Relaxed structures from a DFT study of gaseous MoS2; name: molybdenum disulfide

They can include metastable forms and fragments. An ion may have rearranged or come apart. Learned potentials proposed many of the starting structures.

The neutral form of MoS2 (1 Mo and 2 S atoms, triplet), relaxed in ωB97X-D3(BJ):
3
pbc="F F F"
Mo -0.195 -0.627 0.374
S 1.733 0.164 0.414
S -1.537 0.464 -0.788

The cation of MoS2 (1 Mo and 2 S atoms, charge +1, doublet), relaxed in ωB97X-D3(BJ):
3
pbc="F F F"
Mo -0.221 -0.685 0.414
S 1.621 0.189 0.346
S -1.4 0.495 -0.761

The anion of MoS2 (1 Mo and 2 S atoms, charge -1, quartet), relaxed in ωB97X-D3(BJ):
3
pbc="F F F"
Mo -0.136 -0.425 0.258
S 1.958 0.025 0.561
S -1.821 0.4 -0.818
